Relaxed structures from a DFT study of these cases:
- Os (P63/mmc)
- pseudomorphic Os on Pt(111)

They can include metastable forms and reference structures, such as a clean host or a free molecule. Learned potentials proposed many of the starting structures, and made any amorphous part.

Whole layers (OsPt8), relaxed in r2SCAN+rVV10 with the first 2 atoms held:
9
Lattice="2.7759 0 0 1.3879 2.404 0 0 0 37.9" pbc="T T F"
Pt 1.388 0.801 2
Pt 2.776 1.603 4.266
Pt 0.002 0.001 6.521
Pt 1.393 0.804 8.78
Pt 2.784 1.607 11.049
Pt 0.009 0.005 13.326
Pt 1.398 0.807 15.611
Pt 2.786 1.609 17.898
Os 0.01 0.006 20.012

Whole layers (OsPt8), relaxed in r2SCAN+rVV10 with the first 2 atoms held:
9
Lattice="2.7759 0 0 1.3879 2.404 0 0 0 37.9" pbc="T T F"
Pt 1.388 0.801 2
Pt 2.776 1.603 4.266
Pt 0.006 0.006 6.521
Pt 1.4 0.814 8.78
Pt 2.794 1.622 11.048
Pt 0.023 0.025 13.322
Pt 1.414 0.83 15.601
Pt 2.805 1.635 17.915
Os 1.417 0.834 20.045

Whole layers (OsPt8), relaxed in PBEsol with the first 2 atoms held:
9
Lattice="2.7707 0 0 1.3854 2.3995 0 0 0 37.8295" pbc="T T F"
Pt 1.385 0.8 1.996
Pt 2.771 1.6 4.259
Pt 0.002 0.001 6.508
Pt 1.389 0.802 8.764
Pt 2.776 1.603 11.028
Pt 0.006 0.005 13.299
Pt 1.392 0.805 15.578
Pt 2.778 1.605 17.861
Os 0.007 0.006 19.974

Whole layers (OsPt8), relaxed in rev-vdW-DF2 with the first 2 atoms held:
9
Lattice="2.7964 0 0 1.3982 2.4218 0 0 0 38.1801" pbc="T T F"
Pt 1.398 0.807 2.015
Pt 2.796 1.615 4.298
Pt 0.001 0.001 6.569
Pt 1.401 0.809 8.844
Pt 2.8 1.617 11.129
Pt 0.005 0.003 13.422
Pt 1.403 0.81 15.722
Pt 2.801 1.617 18.026
Os 0.005 0.003 20.153

Whole layers (OsPt8), relaxed in RPBE with the first 2 atoms held:
9
Lattice="2.8235 0 0 1.4117 2.4452 0 0 0 38.5496" pbc="T T F"
Pt 1.412 0.815 2.034
Pt 2.823 1.63 4.34
Pt 4.233 2.444 6.63
Pt 1.408 0.813 8.927
Pt 2.819 1.627 11.233
Pt 4.23 2.442 13.548
Pt 1.407 0.812 15.871
Pt 2.82 1.629 18.197
Os 4.233 2.444 20.333

Whole layers (Os2Pt8), relaxed in r2SCAN+rVV10 with the first 2 atoms held:
10
Lattice="2.7759 0 0 1.3879 2.404 0 0 0 37.9" pbc="T T F"
Pt 1.388 0.801 2
Pt 2.776 1.603 4.266
Pt 0.001 0.001 6.521
Pt 1.391 0.803 8.78
Pt 2.781 1.605 11.045
Pt 0.007 0.003 13.317
Pt 1.396 0.804 15.603
Pt 2.785 1.606 17.91
Os 0.01 0.003 20.156
Os 1.398 0.805 22.186

Whole layers (Os2Pt8), relaxed in r2SCAN+rVV10 with the first 2 atoms held:
10
Lattice="2.7759 0 0 1.3879 2.404 0 0 0 37.9" pbc="T T F"
Pt 1.388 0.801 2
Pt 2.776 1.603 4.266
Pt 0.001 0 6.521
Pt 1.391 0.801 8.78
Pt 2.78 1.603 11.047
Pt 0.004 0.001 13.32
Pt 1.393 0.803 15.607
Pt 2.781 1.605 17.909
Os 0.005 0.003 20.098
Os 2.781 1.606 22.121

Whole layers (Os2Pt8), relaxed in PBEsol with the first 2 atoms held:
10
Lattice="2.7707 0 0 1.3854 2.3995 0 0 0 37.8295" pbc="T T F"
Pt 1.385 0.8 1.996
Pt 2.771 1.6 4.259
Pt 4.149 2.398 6.509
Pt 1.37 0.798 8.764
Pt 2.75 1.596 11.027
Pt 4.133 2.395 13.295
Pt 1.364 0.794 15.576
Pt 2.754 1.592 17.874
Os 4.142 2.392 20.061
Os 2.758 1.592 22.085

Whole layers (Os2Pt8), relaxed in rev-vdW-DF2 with the first 2 atoms held:
10
Lattice="2.7964 0 0 1.3982 2.4218 0 0 0 38.1801" pbc="T T F"
Pt 1.398 0.807 2.015
Pt 2.796 1.615 4.298
Pt 2.794 0 6.569
Pt 1.393 0.808 8.844
Pt 2.79 1.615 11.127
Pt 2.789 0 13.416
Pt 1.392 0.807 15.718
Pt 2.792 1.614 18.037
Os 4.191 2.421 20.238
Os 2.793 1.614 22.271

Whole layers (Os2Pt8), relaxed in RPBE with the first 2 atoms held:
10
Lattice="2.8235 0 0 1.4117 2.4452 0 0 0 38.5496" pbc="T T F"
Pt 1.412 0.815 2.034
Pt 2.823 1.63 4.34
Pt 2.822 0.001 6.631
Pt 1.408 0.817 8.928
Pt 2.818 1.633 11.233
Pt 2.817 0.003 13.545
Pt 1.405 0.819 15.871
Pt 2.817 1.635 18.214
Os 2.817 0.005 20.43
Os 2.817 1.635 22.467

Whole layers (Os3Pt8), relaxed in r2SCAN+rVV10 with the first 2 atoms held:
11
Lattice="2.7759 0 0 1.3879 2.404 0 0 0 37.9" pbc="T T F"
Pt 1.388 0.801 2
Pt 2.776 1.603 4.266
Pt 1.388 2.402 6.521
Pt 1.387 0.798 8.78
Pt 2.775 1.598 11.046
Pt 1.387 2.398 13.318
Pt 1.387 0.795 15.602
Pt 2.775 1.595 17.901
Os 1.388 2.397 20.111
Os 2.776 1.596 22.198
Os 1.388 2.397 24.251

Whole layers (Os3Pt8), relaxed in r2SCAN+rVV10 with the first 2 atoms held:
11
Lattice="2.7759 0 0 1.3879 2.404 0 0 0 37.9" pbc="T T F"
Pt 1.388 0.801 2
Pt 2.776 1.603 4.266
Pt 2.775 0.001 6.521
Pt 1.387 0.804 8.78
Pt 2.775 1.606 11.047
Pt 2.774 0.005 13.319
Pt 1.386 0.807 15.604
Pt 2.774 1.609 17.897
Os 2.774 0.007 20.088
Os 2.774 1.609 22.225
Os 1.386 0.808 24.325

Whole layers (Os3Pt8), relaxed in PBEsol with the first 2 atoms held:
11
Lattice="2.7707 0 0 1.3854 2.3995 0 0 0 37.8295" pbc="T T F"
Pt 1.385 0.8 1.996
Pt 2.771 1.6 4.259
Pt 1.385 2.399 6.506
Pt 1.385 0.799 8.76
Pt 2.771 1.599 11.021
Pt 0 0 13.286
Pt 1.386 0.801 15.563
Pt 2.772 1.602 17.855
Os 2.772 0.004 20.064
Os 2.772 1.604 22.153
Os 2.772 0.005 24.208

Whole layers (Os3Pt8), relaxed in rev-vdW-DF2 with the first 2 atoms held:
11
Lattice="2.7964 0 0 1.3982 2.4218 0 0 0 38.1801" pbc="T T F"
Pt 1.398 0.807 2.015
Pt 2.796 1.615 4.298
Pt 0.003 0.003 6.569
Pt 1.404 0.813 8.845
Pt 2.804 1.622 11.127
Pt 0.008 0.007 13.415
Pt 1.406 0.814 15.714
Pt 2.803 1.62 18.029
Os 0.005 0.005 20.252
Os 2.801 1.619 22.349
Os 0.004 0.005 24.413

Whole layers (Os3Pt8), relaxed in RPBE with the first 2 atoms held:
11
Lattice="2.8235 0 0 1.4117 2.4452 0 0 0 38.5496" pbc="T T F"
Pt 1.412 0.815 2.034
Pt 2.823 1.63 4.34
Pt 1.412 2.442 6.631
Pt 1.413 0.809 8.928
Pt 2.826 1.622 11.232
Pt 1.415 2.434 13.543
Pt 1.415 0.802 15.866
Pt 2.827 1.617 18.206
Os 1.415 2.432 20.443
Os 2.827 1.617 22.547
Os 1.415 2.432 24.616

Whole layers (OsPt8), relaxed in r2SCAN+rVV10 with the first 2 atoms held:
9
Lattice="2.7759 0 0 1.3879 2.404 0 0 0 37.9" pbc="T T F"
Pt 1.388 0.801 2
Pt 2.776 1.603 4.266
Pt 0.002 0.001 6.521
Pt 1.391 0.803 8.781
Pt 2.78 1.605 11.054
Pt 0.002 0.001 13.339
Pt 1.387 0.801 15.636
Os 2.775 1.602 17.757
Pt 0 0 19.954

Whole layers (OsPt8), relaxed in r2SCAN+rVV10 with the first 2 atoms held:
9
Lattice="2.7759 0 0 1.3879 2.404 0 0 0 37.9" pbc="T T F"
Pt 1.388 0.801 2
Pt 2.776 1.603 4.266
Pt 0.004 0.002 6.521
Pt 1.397 0.806 8.78
Pt 2.788 1.609 11.055
Pt 0.014 0.007 13.342
Pt 1.402 0.809 15.639
Os 2.79 1.61 17.754
Pt 1.402 0.809 19.945

Whole layers (OsPt8), relaxed in PBEsol with the first 2 atoms held:
9
Lattice="2.7707 0 0 1.3854 2.3995 0 0 0 37.8295" pbc="T T F"
Pt 1.385 0.8 1.996
Pt 2.771 1.6 4.259
Pt 4.155 2.399 6.506
Pt 1.383 0.798 8.76
Pt 2.767 1.597 11.027
Pt 4.151 2.396 13.303
Pt 1.379 0.796 15.593
Os 2.765 1.596 17.717
Pt 4.15 2.396 19.907

Whole layers (OsPt8), relaxed in rev-vdW-DF2 with the first 2 atoms held:
9
Lattice="2.7964 0 0 1.3982 2.4218 0 0 0 38.1801" pbc="T T F"
Pt 1.398 0.807 2.015
Pt 2.796 1.615 4.298
Pt 4.193 2.421 6.568
Pt 1.395 0.806 8.845
Pt 2.793 1.612 11.134
Pt 4.19 2.419 13.434
Pt 1.393 0.805 15.747
Os 2.791 1.611 17.882
Pt 4.189 2.419 20.088

Whole layers (OsPt8), relaxed in RPBE with the first 2 atoms held:
9
Lattice="2.8235 0 0 1.4117 2.4452 0 0 0 38.5496" pbc="T T F"
Pt 1.412 0.815 2.034
Pt 2.823 1.63 4.34
Pt 4.234 2.445 6.63
Pt 1.41 0.814 8.928
Pt 2.821 1.629 11.24
Pt 4.232 2.444 13.564
Pt 1.408 0.813 15.9
Os 2.819 1.628 18.043
Pt 4.231 2.443 20.265
